Relaxed crystal structures

La2Pt2O5 (P42/m), relaxed in r2SCAN:
{"group": "P4_2/m", "cell": {"a": 6.751, "c": 5.601}, "sites": [["La", "4j", 0.2615, 0.1065, 0], ["Pt", "4j", 0.3082, 0.5976, 0], ["O", "8k", 0.2004, 0.4071, 0.2571], ["O", "2e", 0, 0, 0.25]]}

LaRh3O6 (C2/m), relaxed in r2SCAN:
{"group": "C2/m", "cell": {"a": 5.359, "b": 9.265, "c": 5.667, "beta": 108.2}, "sites": [["La", "2c", 0, 0, 0.5], ["Rh", "2b", 0, 0.5, 0], ["Rh", "4g", 0, 0.1672, 0], ["O", "4i", 0.2298, 0, 0.1884], ["O", "8j", 0.2294, 0.3331, 0.1899]]}

LaIr3O6 (C2/m), relaxed in r2SCAN:
{"group": "C2/m", "cell": {"a": 5.545, "b": 9.582, "c": 5.47, "beta": 109.43}, "sites": [["La", "2c", 0, 0, 0.5], ["Ir", "2b", 0, 0.5, 0], ["Ir", "4g", 0, 0.1665, 0], ["O", "4i", 0.2286, 0, 0.1817], ["O", "8j", 0.2257, 0.3325, 0.181]]}

La2Pd3O9 (I23), relaxed in r2SCAN:
{"group": "I23", "cell": {"a": 9.072}, "sites": [["La", "8c", 0.1906, 0.1906, 0.1906], ["Pd", "12e", 0.3442, 0.5, 0], ["O", "12d", 0.3397, 0, 0], ["O", "24f", 0.3256, 0.2848, 0.9694]]}
